Relaxed structures from a DFT study of CH3OH adsorbed on Si-terminated TaSi2(10-12)

They can include metastable forms and reference structures, such as a clean host or a free molecule. Learned potentials proposed many of the starting structures, and made any amorphous part.

A slab (CH4OSi60Ta27), relaxed in rev-vdW-DF2 with the first 45 atoms held:
93
Lattice="14.3049 0 0 -4.6427 10.6756 0 0 0 25" pbc="T T F"
Si 10.787 1.638 6
Si 6.519 2.264 6.038
Si -0.298 5.197 6
Si 9.74 5.822 6.038
Si 2.923 8.755 6
Si -1.344 9.381 6.038
Si 13.721 0.529 6.488
Si 2.636 4.087 6.488
Si 5.857 7.646 6.488
Ta 8.317 0.564 6.88
Si 4.068 1.101 6.86
Ta 11.538 4.123 6.88
Si 7.289 4.66 6.86
Ta 0.454 7.681 6.88
Si 10.509 8.218 6.86
Ta 0.257 3.004 7.31
Ta 3.478 6.563 7.31
Ta 6.698 10.121 7.31
Ta 1.67 0.107 7.74
Ta 4.891 3.665 7.74
Ta 8.112 7.224 7.74
Si 9.069 3.049 7.759
Si -2.015 6.607 7.759
Si 1.205 10.166 7.759
Si 12.182 1.921 8.132
Si 1.098 5.48 8.132
Si 4.319 9.038 8.132
Si 6.761 2.045 8.581
Si 2.493 2.671 8.62
Si 9.981 5.604 8.581
Si 5.714 6.229 8.62
Si -1.103 9.162 8.581
Si 8.935 9.788 8.62
Si 9.695 0.936 9.069
Si -1.389 4.494 9.069
Si 1.831 8.053 9.069
Si 0.042 1.508 9.442
Si 3.263 5.067 9.442
Si 6.483 8.625 9.442
Ta 4.291 0.971 9.461
Ta 7.512 4.53 9.461
Ta 10.733 8.088 9.461
Ta 10.536 3.411 9.891
Ta -0.548 6.97 9.891
Ta 2.672 10.528 9.891
Ta 11.941 0.517 10.295
Si 5.042 3.434 10.312
Ta 0.867 4.069 10.305
Si 8.264 6.993 10.312
Ta 4.086 7.628 10.3
Si -2.795 10.563 10.334
Si 8.176 2.326 10.692
Si 11.401 5.886 10.697
Si 0.3 9.45 10.71
Si 12.775 3.089 11.177
Si 1.691 6.638 11.171
Si 9.119 9.548 11.182
Si 4.917 10.197 11.166
Si 2.7 2.441 11.271
Si 5.924 6.013 11.258
Si 5.632 1.343 11.734
Si 8.872 4.913 11.711
Si -2.23 8.492 11.754
Ta 0.264 1.394 12.021
Ta 3.511 4.969 12.018
Ta 6.725 8.521 12.02
Si 10.404 1.921 12.202
Si -0.687 5.479 12.203
Si 2.552 9.027 12.187
Ta 6.549 3.784 12.384
Ta 9.761 7.337 12.388
Ta 3.303 0.236 12.491
Ta 7.92 0.91 12.828
Ta 11.133 4.471 12.839
Ta 0.059 8.014 12.835
Si 12.219 0.244 12.931
Si 1.115 3.799 12.946
Si 4.349 7.377 12.942
Si 4.189 2.713 13.23
Si 7.382 6.22 13.238
Si -3.912 9.782 13.209
Si 12.718 2.608 13.578
Si 8.869 3.31 13.615
Si 1.664 6.163 13.569
Si -2.206 6.854 13.625
Si 4.91 9.762 13.564
Si 1.075 10.38 13.611
O -1.821 10.558 14.822
H -1.048 10.052 15.155
H 1.524 1.368 15.371
C 2.424 0.893 15.779
H 3.219 1.648 15.886
H 2.198 0.413 16.74

A slab (CH4OSi60Ta27), relaxed in rev-vdW-DF2 with the first 45 atoms held:
93
Lattice="14.3049 0 0 -4.6427 10.6756 0 0 0 25" pbc="T T F"
Si 10.787 1.638 6
Si 6.519 2.264 6.038
Si -0.298 5.197 6
Si 9.74 5.822 6.038
Si 2.923 8.755 6
Si -1.344 9.381 6.038
Si 13.721 0.529 6.488
Si 2.636 4.087 6.488
Si 5.857 7.646 6.488
Ta 8.317 0.564 6.88
Si 4.068 1.101 6.86
Ta 11.538 4.123 6.88
Si 7.289 4.66 6.86
Ta 0.454 7.681 6.88
Si 10.509 8.218 6.86
Ta 0.257 3.004 7.31
Ta 3.478 6.563 7.31
Ta 6.698 10.121 7.31
Ta 1.67 0.107 7.74
Ta 4.891 3.665 7.74
Ta 8.112 7.224 7.74
Si 9.069 3.049 7.759
Si -2.015 6.607 7.759
Si 1.205 10.166 7.759
Si 12.182 1.921 8.132
Si 1.098 5.48 8.132
Si 4.319 9.038 8.132
Si 6.761 2.045 8.581
Si 2.493 2.671 8.62
Si 9.981 5.604 8.581
Si 5.714 6.229 8.62
Si -1.103 9.162 8.581
Si 8.935 9.788 8.62
Si 9.695 0.936 9.069
Si -1.389 4.494 9.069
Si 1.831 8.053 9.069
Si 0.042 1.508 9.442
Si 3.263 5.067 9.442
Si 6.483 8.625 9.442
Ta 4.291 0.971 9.461
Ta 7.512 4.53 9.461
Ta 10.733 8.088 9.461
Ta 10.536 3.411 9.891
Ta -0.548 6.97 9.891
Ta 2.672 10.528 9.891
Ta 11.945 0.519 10.307
Si 5.049 3.442 10.312
Ta 0.866 4.073 10.302
Si 8.265 7.013 10.306
Ta 4.085 7.635 10.302
Si -2.82 10.561 10.305
Si 8.178 2.317 10.736
Si 11.402 5.887 10.69
Si 0.315 9.442 10.691
Si 12.778 3.081 11.17
Si 5.929 6.022 11.248
Si 1.697 6.639 11.171
Si 4.904 10.215 11.193
Si 2.707 2.468 11.261
Si 9.146 9.584 11.256
Si 5.676 1.359 11.717
Si 8.885 4.942 11.671
Si -2.217 8.481 11.712
Ta 0.294 1.415 12.021
Ta 3.516 4.971 12.022
Ta 6.735 8.53 12.015
Si 10.396 1.934 12.239
Si -0.677 5.482 12.204
Si 2.555 9.041 12.215
Ta 3.321 0.234 12.367
Ta 6.546 3.809 12.395
Ta 9.767 7.359 12.381
Ta 11.144 4.486 12.835
Ta 0.046 8.021 12.829
Si 12.218 0.271 12.945
Si 1.135 3.819 12.944
Si 4.361 7.358 12.943
Ta 7.923 0.912 12.952
Si 4.184 2.666 13.237
Si 7.378 6.24 13.229
Si -3.713 9.788 13.239
Si 12.773 2.656 13.573
Si 8.868 3.445 13.585
Si 1.669 6.192 13.571
Si -2.219 6.873 13.616
Si 4.936 9.713 13.576
Si 0.944 10.387 13.571
O 7.883 1.319 15.28
H 7.282 2.085 15.387
H 3.773 10.263 16.234
H 2.007 10.576 16.227
C 7.645 0.359 16.339
H 7.741 0.865 17.309

A slab (CH4OSi60Ta27), relaxed in rev-vdW-DF2 with the first 45 atoms held:
93
Lattice="14.3049 0 0 -4.6427 10.6756 0 0 0 25" pbc="T T F"
Si 10.787 1.638 6
Si 6.519 2.264 6.038
Si -0.298 5.197 6
Si 9.74 5.822 6.038
Si 2.923 8.755 6
Si -1.344 9.381 6.038
Si 13.721 0.529 6.488
Si 2.636 4.087 6.488
Si 5.857 7.646 6.488
Ta 8.317 0.564 6.88
Si 4.068 1.101 6.86
Ta 11.538 4.123 6.88
Si 7.289 4.66 6.86
Ta 0.454 7.681 6.88
Si 10.509 8.218 6.86
Ta 0.257 3.004 7.31
Ta 3.478 6.563 7.31
Ta 6.698 10.121 7.31
Ta 1.67 0.107 7.74
Ta 4.891 3.665 7.74
Ta 8.112 7.224 7.74
Si 9.069 3.049 7.759
Si -2.015 6.607 7.759
Si 1.205 10.166 7.759
Si 12.182 1.921 8.132
Si 1.098 5.48 8.132
Si 4.319 9.038 8.132
Si 6.761 2.045 8.581
Si 2.493 2.671 8.62
Si 9.981 5.604 8.581
Si 5.714 6.229 8.62
Si -1.103 9.162 8.581
Si 8.935 9.788 8.62
Si 9.695 0.936 9.069
Si -1.389 4.494 9.069
Si 1.831 8.053 9.069
Si 0.042 1.508 9.442
Si 3.263 5.067 9.442
Si 6.483 8.625 9.442
Ta 4.291 0.971 9.461
Ta 7.512 4.53 9.461
Ta 10.733 8.088 9.461
Ta 10.536 3.411 9.891
Ta -0.548 6.97 9.891
Ta 2.672 10.528 9.891
Ta 11.943 0.517 10.297
Si 5.041 3.433 10.313
Ta 0.867 4.069 10.306
Si 8.262 6.992 10.309
Ta 4.085 7.628 10.3
Si -2.794 10.565 10.338
Si 8.175 2.325 10.693
Si 11.4 5.884 10.696
Si 0.3 9.453 10.713
Si 12.773 3.09 11.178
Si 1.69 6.638 11.172
Si 9.123 9.55 11.186
Si 4.918 10.199 11.166
Si 2.702 2.437 11.272
Si 5.922 6.012 11.256
Si 5.628 1.343 11.742
Si 8.87 4.911 11.71
Si -2.227 8.489 11.747
Ta 0.262 1.4 12.017
Ta 3.509 4.969 12.018
Ta 6.726 8.521 12.019
Si 10.403 1.921 12.205
Si -0.689 5.481 12.209
Si 2.556 9.023 12.179
Ta 6.547 3.784 12.385
Ta 9.758 7.334 12.381
Ta 3.3 0.233 12.509
Ta 7.919 0.908 12.829
Ta 11.13 4.473 12.841
Ta 0.056 8.018 12.836
Si 12.221 0.248 12.934
Si 1.112 3.801 12.948
Si 4.352 7.375 12.942
Si 4.181 2.718 13.234
Si 7.379 6.221 13.236
Si -3.891 9.78 13.196
Si 12.721 2.615 13.579
Si 8.868 3.311 13.616
Si 1.662 6.166 13.571
Si -2.213 6.866 13.627
Si 4.91 9.759 13.565
Si 1.083 10.367 13.611
O 3.027 0.004 14.893
H -1.777 9.734 15.098
H 1.194 0.826 15.533
H 2.647 1.874 15.621
C 2.266 0.856 15.781
H 2.439 0.541 16.818

A slab (CH4OSi60Ta27), relaxed in rev-vdW-DF2 with the first 45 atoms held:
93
Lattice="14.3049 0 0 -4.6427 10.6756 0 0 0 25" pbc="T T F"
Si 10.787 1.638 6
Si 6.519 2.264 6.038
Si -0.298 5.197 6
Si 9.74 5.822 6.038
Si 2.923 8.755 6
Si -1.344 9.381 6.038
Si 13.721 0.529 6.488
Si 2.636 4.087 6.488
Si 5.857 7.646 6.488
Ta 8.317 0.564 6.88
Si 4.068 1.101 6.86
Ta 11.538 4.123 6.88
Si 7.289 4.66 6.86
Ta 0.454 7.681 6.88
Si 10.509 8.218 6.86
Ta 0.257 3.004 7.31
Ta 3.478 6.563 7.31
Ta 6.698 10.121 7.31
Ta 1.67 0.107 7.74
Ta 4.891 3.665 7.74
Ta 8.112 7.224 7.74
Si 9.069 3.049 7.759
Si -2.015 6.607 7.759
Si 1.205 10.166 7.759
Si 12.182 1.921 8.132
Si 1.098 5.48 8.132
Si 4.319 9.038 8.132
Si 6.761 2.045 8.581
Si 2.493 2.671 8.62
Si 9.981 5.604 8.581
Si 5.714 6.229 8.62
Si -1.103 9.162 8.581
Si 8.935 9.788 8.62
Si 9.695 0.936 9.069
Si -1.389 4.494 9.069
Si 1.831 8.053 9.069
Si 0.042 1.508 9.442
Si 3.263 5.067 9.442
Si 6.483 8.625 9.442
Ta 4.291 0.971 9.461
Ta 7.512 4.53 9.461
Ta 10.733 8.088 9.461
Ta 10.536 3.411 9.891
Ta -0.548 6.97 9.891
Ta 2.672 10.528 9.891
Ta 11.948 0.517 10.3
Si 5.044 3.443 10.308
Ta 0.86 4.077 10.307
Si 8.269 6.999 10.312
Ta 4.086 7.632 10.301
Si -2.82 10.571 10.307
Si 8.18 2.326 10.693
Si 11.399 5.878 10.729
Si 0.318 9.445 10.692
Si 12.766 3.103 11.209
Si 1.693 6.641 11.171
Si 9.15 9.579 11.244
Si 4.918 10.2 11.173
Si 2.705 2.467 11.257
Si 5.925 6.022 11.257
Si 5.648 1.363 11.712
Si 8.894 4.916 11.725
Si -2.199 8.5 11.673
Ta 0.293 1.412 12.012
Ta 3.512 4.973 12.021
Ta 6.735 8.528 12.022
Si 10.417 1.929 12.212
Si -0.692 5.495 12.239
Si 2.543 9.042 12.205
Ta 3.325 0.241 12.382
Ta 6.545 3.791 12.372
Ta 9.769 7.366 12.389
Ta 7.912 0.907 12.832
Ta 0.058 8.044 12.839
Si 12.227 0.228 12.94
Si 1.129 3.826 12.946
Ta 11.141 4.483 12.947
Si 4.354 7.377 12.943
Si 4.153 2.672 13.24
Si 7.388 6.225 13.233
Si -3.708 9.796 13.228
Si 12.768 2.548 13.593
Si 8.821 3.275 13.59
Si 1.686 6.211 13.573
Si -2.226 6.997 13.59
Si 4.886 9.748 13.572
Si 1.002 10.432 13.617
O 11.33 4.775 15.302
H 11.696 3.918 15.607
H 9.966 6.213 15.823
H 9.439 4.541 16.191
C 10.292 5.237 16.2
H 10.71 5.341 17.21

A slab (CH4OSi60Ta27), relaxed in rev-vdW-DF2 with the first 45 atoms held:
93
Lattice="14.3049 0 0 -4.6427 10.6756 0 0 0 25" pbc="T T F"
Si 10.787 1.638 6
Si 6.519 2.264 6.038
Si -0.298 5.197 6
Si 9.74 5.822 6.038
Si 2.923 8.755 6
Si -1.344 9.381 6.038
Si 13.721 0.529 6.488
Si 2.636 4.087 6.488
Si 5.857 7.646 6.488
Ta 8.317 0.564 6.88
Si 4.068 1.101 6.86
Ta 11.538 4.123 6.88
Si 7.289 4.66 6.86
Ta 0.454 7.681 6.88
Si 10.509 8.218 6.86
Ta 0.257 3.004 7.31
Ta 3.478 6.563 7.31
Ta 6.698 10.121 7.31
Ta 1.67 0.107 7.74
Ta 4.891 3.665 7.74
Ta 8.112 7.224 7.74
Si 9.069 3.049 7.759
Si -2.015 6.607 7.759
Si 1.205 10.166 7.759
Si 12.182 1.921 8.132
Si 1.098 5.48 8.132
Si 4.319 9.038 8.132
Si 6.761 2.045 8.581
Si 2.493 2.671 8.62
Si 9.981 5.604 8.581
Si 5.714 6.229 8.62
Si -1.103 9.162 8.581
Si 8.935 9.788 8.62
Si 9.695 0.936 9.069
Si -1.389 4.494 9.069
Si 1.831 8.053 9.069
Si 0.042 1.508 9.442
Si 3.263 5.067 9.442
Si 6.483 8.625 9.442
Ta 4.291 0.971 9.461
Ta 7.512 4.53 9.461
Ta 10.733 8.088 9.461
Ta 10.536 3.411 9.891
Ta -0.548 6.97 9.891
Ta 2.672 10.528 9.891
Ta 11.952 0.512 10.308
Si 5.042 3.433 10.309
Ta 0.864 4.07 10.299
Si 8.293 7.006 10.342
Ta 4.077 7.633 10.295
Si -2.822 10.553 10.312
Si 8.18 2.328 10.696
Si 11.387 5.889 10.705
Si 0.315 9.441 10.691
Si 12.772 3.086 11.176
Si 5.898 5.988 11.178
Si 1.695 6.639 11.166
Si 4.912 10.206 11.178
Si 2.702 2.455 11.256
Si 9.138 9.557 11.279
Si 5.655 1.353 11.708
Si -2.221 8.455 11.72
Si 8.854 4.936 11.757
Ta 0.287 1.417 12.015
Ta 3.502 4.962 12.019
Ta 6.703 8.507 12.024
Si 10.397 1.922 12.204
Si -0.671 5.467 12.194
Si 2.539 9.039 12.199
Ta 3.337 0.227 12.378
Ta 6.538 3.773 12.382
Ta 9.759 7.355 12.506
Ta 7.913 0.91 12.838
Ta 11.135 4.463 12.837
Ta 0.055 8.026 12.832
Si 1.128 3.817 12.943
Si 4.347 7.359 12.93
Si 12.193 0.24 12.953
Si 4.163 2.662 13.233
Si 7.16 6.203 13.206
Si -3.634 9.859 13.202
Si 12.732 2.599 13.574
Si 8.875 3.295 13.624
Si 1.683 6.199 13.565
Si -2.161 6.836 13.605
Si 4.848 9.717 13.579
Si 1.009 10.425 13.616
O 9.094 7.472 14.787
H 8.273 8.011 14.752
H 10.331 8.747 15.913
C 9.836 7.766 15.996
H 10.592 6.98 16.103
H 9.145 7.745 16.849
